Relaxed structures: P-43m Cu3TaSe4(100) on I41/a BaMoO4(001)

2 cells of Cu3TaSe4(100) on 2 of BaMoO4(001), with [011] along [110]; the film is strained by −0.5% and −0.5% in the plane and +0.4% along its normal. The learned potential PET-MAD placed the film on the substrate, for up to three pairs of terminations. DFT then relaxed up to 6 Å on each side of the interface, with the rest of the substrate held and the rest of the film rigid, and the same atoms of each slab alone.

The interface (12 Ba, 24 Cu, 12 Mo, 48 O, 32 Se and 8 Ta atoms), relaxed in r2SCAN+rVV10:
136
Lattice="5.5882 5.5882 0 -5.5882 5.5882 0 0 0 56" pbc="T T F"
O -1.234 2.029 7.601
O 1.219 3.564 7.6
O -1.234 7.617 7.601
O 1.219 9.152 7.6
Ba -2.795 5.587 8.536
Ba 2.793 5.587 8.536
Mo -0.004 2.792 8.592
Mo -0.004 8.38 8.592
O 0.779 1.481 9.53
O -0.783 4.098 9.539
O 0.779 7.07 9.53
O -0.783 9.687 9.539
O -3.495 4.094 10.701
O 2.093 4.094 10.701
O -2.094 7.081 10.701
O 3.495 7.08 10.701
Ba -0.001 0.001 11.681
Mo -2.794 2.794 11.684
Mo 2.795 2.794 11.684
Ba -0.001 5.589 11.681
O 1.496 2.102 12.674
O -1.496 3.486 12.674
O 1.496 7.69 12.674
O -1.495 9.074 12.674
O -4.093 4.896 13.846
O 1.496 4.896 13.846
O -1.496 6.28 13.846
O 4.093 6.28 13.846
Ba 0 2.794 14.838
Mo -2.794 5.588 14.838
Mo 2.794 5.588 14.838
Ba 0 8.382 14.838
O -2.102 4.29 15.831
O 3.486 4.29 15.831
O -3.486 6.887 15.831
O 2.102 6.887 15.831
O -0.692 1.299 17.002
O 0.692 4.29 17.002
O -0.692 6.887 17.002
O 0.692 9.878 17.002
Mo 0 0 17.995
Ba -2.794 2.794 17.995
Ba 2.794 2.794 17.995
Mo 0 5.588 17.995
O -1.299 4.896 18.987
O 4.29 4.896 18.987
O -4.29 6.28 18.987
O 1.299 6.28 18.987
O -1.299 2.102 20.159
O 1.299 3.486 20.159
O -1.299 7.69 20.159
O 1.299 9.074 20.159
Ba -2.794 5.588 21.134
Ba 2.794 5.588 21.12
Mo 0 8.383 21.146
Mo 0 2.794 21.161
O 0.722 1.504 22.145
O -0.718 4.087 22.145
O 0.708 7.094 22.14
O -0.704 9.673 22.14
O 1.938 4.112 23.207
O -2.061 7.101 23.249
O 3.657 7.072 23.198
O -3.52 4.081 23.258
Mo -2.653 2.802 24.151
Mo 2.664 2.79 24.15
Ba 0.008 5.757 24.363
Ba -0.003 11.014 24.362
O 1.375 2.01 25.114
O -1.358 3.575 25.113
O 1.766 7.616 25.184
O -1.748 9.144 25.182
Cu 0.01 2.797 26.372
Se -4.164 4.238 27.563
Se 1.408 4.258 27.639
Se -1.401 6.945 27.564
Se 4.203 6.925 27.641
Ta 0.012 8.386 28.911
Cu -2.788 2.836 28.98
Ta 0.012 2.797 29.045
Cu -5.507 5.58 29.042
Cu -0.056 5.603 29.042
Cu -2.776 8.349 28.979
Se 1.415 6.999 30.377
Se -1.391 9.773 30.377
Se -1.421 4.192 30.451
Se -4.143 6.992 30.45
Cu 0.012 2.798 31.827
Cu 0.013 8.386 31.781
Se -4.175 4.21 33.203
Se 1.413 4.21 33.203
Se -1.391 6.974 33.202
Se 4.198 6.974 33.202
Cu -2.781 2.797 34.616
Ta 0.013 2.796 34.622
Cu -5.582 5.59 34.633
Cu 0.007 5.59 34.633
Cu -2.781 8.385 34.616
Ta 0.013 8.384 34.622
Se -1.403 4.199 36.042
Se 4.186 4.199 36.042
Se -4.166 6.98 36.044
Se 1.422 6.98 36.044
Cu 0.01 2.798 37.443
Cu 0.01 8.386 37.443
Se -4.175 4.21 38.845
Se 1.413 4.21 38.845
Se -1.391 6.974 38.843
Se 4.198 6.974 38.843
Cu -2.781 2.797 40.258
Ta 0.013 2.796 40.264
Cu -5.582 5.59 40.274
Cu 0.007 5.59 40.274
Cu -2.781 8.385 40.258
Ta 0.013 8.384 40.264
Se -1.403 4.199 41.684
Se 4.186 4.199 41.684
Se -4.166 6.98 41.685
Se 1.422 6.98 41.685
Cu 0.01 2.798 43.084
Cu 0.01 8.386 43.084
Se -4.162 4.21 44.442
Se -1.397 6.969 44.446
Se -1.379 1.399 44.522
Se 1.407 4.191 44.519
Ta 0.018 8.382 45.837
Cu -2.773 2.86 45.888
Cu -5.512 5.591 45.895
Cu -0.049 5.585 45.896
Cu -2.78 8.326 45.888
Ta 0.019 2.793 45.987
Se -1.398 4.205 47.336
Se 4.173 4.225 47.288
Se -4.152 6.964 47.332
Se 1.447 6.951 47.291
Cu 0.005 8.372 48.416

The strained slab of P-43m Cu3TaSe4(100) alone (24 Cu, 32 Se and 8 Ta atoms), relaxed in r2SCAN+rVV10:
64
Lattice="5.5882 5.5882 0 -5.5882 5.5882 0 0 0 35.84" pbc="T T F"
Cu -0.002 2.807 6.953
Se -4.15 4.22 8.03
Se -1.401 6.97 8.019
Se 1.441 4.228 8.077
Se 4.169 6.957 8.084
Ta 0.015 8.389 9.367
Ta 0.013 2.801 9.536
Cu -2.781 2.866 9.48
Cu -5.509 5.591 9.474
Cu -0.062 5.595 9.471
Cu -2.776 8.314 9.469
Se 1.406 6.989 10.834
Se -1.385 9.78 10.835
Se -1.398 4.21 10.932
Se -4.162 6.974 10.927
Cu 0.019 2.801 12.312
Cu 0.018 8.39 12.255
Se -1.385 1.388 13.674
Se -4.169 4.212 13.675
Se 1.419 4.212 13.675
Se -1.385 6.976 13.674
Cu -2.775 2.799 15.088
Ta 0.019 2.797 15.094
Cu -5.576 5.592 15.104
Cu 0.012 5.592 15.104
Cu -2.775 8.387 15.088
Ta 0.019 8.386 15.094
Se -1.397 4.2 16.514
Se 4.191 4.2 16.514
Se -4.16 6.982 16.516
Se 1.428 6.982 16.516
Cu 0.015 2.799 17.914
Cu 0.015 8.388 17.914
Se -1.385 1.388 19.315
Se -4.169 4.212 19.317
Se 1.419 4.212 19.317
Se -1.385 6.976 19.315
Cu -2.775 2.799 20.729
Ta 0.019 2.797 20.736
Cu -5.576 5.592 20.746
Cu 0.012 5.592 20.746
Cu -2.775 8.387 20.729
Ta 0.019 8.386 20.736
Se -1.397 4.2 22.155
Se 4.191 4.2 22.155
Se -4.16 6.982 22.157
Se 1.428 6.982 22.157
Cu 0.015 2.799 23.556
Cu 0.015 8.388 23.556
Se -4.156 4.211 24.914
Se -1.391 6.971 24.918
Se -1.373 1.401 24.994
Se 1.413 4.193 24.991
Ta 0.024 8.384 26.309
Cu -2.767 2.861 26.36
Cu -5.506 5.592 26.367
Cu -0.043 5.587 26.368
Cu -2.774 8.328 26.36
Ta 0.024 2.795 26.459
Se -1.392 4.207 27.808
Se 4.179 4.226 27.76
Se -4.146 6.966 27.804
Se 1.453 6.953 27.763
Cu 0.011 8.374 28.887
